Relaxed point defects in SnSb3Mn4Co4Rh4 (P-43m)

Each is one defect in a periodic cell, named by the atoms that it adds and removes. Nearby atoms may have rearranged, and its site needn't be the most stable one. Unless it was free, the lattice is the bulk crystal's, which may come from another functional.

One Co vacancy (Co15Mn16Rh16Sb12Sn4, net moment 89.3 μB), relaxed in r2SCAN:
63
Lattice="6.1559 -6.1559 -6.1559 6.1559 6.1559 -6.1559 6.1559 6.1559 6.1559" pbc="T T T"
Sb 9.231 -0.006 -9.227
Co 7.7 -1.549 -7.695
Co 10.773 1.544 -7.705
Rh 7.706 1.551 -7.706
Mn 6.162 -3.081 -6.15
Mn 9.235 -0.001 -6.156
Sb 9.241 3.075 -6.162
Mn 12.311 3.079 -6.157
Co 4.617 -1.549 -4.612
Rh 7.707 -1.512 -4.605
Co 7.7 1.543 -4.611
Rh 4.606 1.551 -4.606
Rh 10.762 1.55 -4.605
Co 4.622 4.622 -4.615
Rh 7.707 4.564 -4.604
Co 10.763 4.617 -4.612
Rh 13.863 4.606 -4.606
Mn 3.076 -3.075 -3.075
Sb 6.201 -3.125 -3.125
Sb 3.085 -0.006 -3.081
Mn 6.155 -0.001 -3.077
Sb 9.241 0.003 -3.071
Mn 3.081 3.081 -3.08
Sb 6.15 3.075 -3.071
Mn 9.236 3.076 -3.075
Sb 12.306 3.085 -3.081
Mn 6.162 6.162 -3.081
Sb 9.186 6.201 -3.125
Mn 12.311 6.155 -3.077
Rh 4.627 -1.573 -1.573
Co 7.7 -1.551 -1.551
Rh 10.739 4.627 -1.573
Co 10.761 7.7 -1.551
Co 1.541 -1.534 -1.534
Co 4.607 1.544 -1.539
Co 10.778 1.541 -1.534
Rh 7.707 1.55 -1.55
Rh 4.583 4.583 -1.529
Co 7.7 4.617 -1.549
Rh 7.707 7.707 -1.512
Mn 3.075 0.006 0.006
Sn 6.159 -0.007 -0.007
Mn 9.236 -0.001 -0.001
Sb 3.031 3.031 0.045
Mn 6.155 3.079 0
Sb 9.231 3.085 -0.006
Sn 6.149 6.149 0.003
Mn 9.235 6.155 -0.001
Sn 12.305 6.159 -0.007
Sb 9.241 9.241 0.003
Mn 12.311 9.236 -0.001
Sn 0.052 0.052 0.052
Co 7.699 1.545 1.545
Co 4.605 4.605 1.544
Co 7.7 7.7 1.543
Rh 4.644 1.551 1.551
Rh 10.72 1.552 1.552
Rh 7.706 4.606 1.551
Mn 3.068 3.068 3.068
Sb 6.159 3.085 3.085
Mn 6.155 6.155 3.08
Rh 4.621 4.621 4.621
Rh 7.707 7.707 4.564
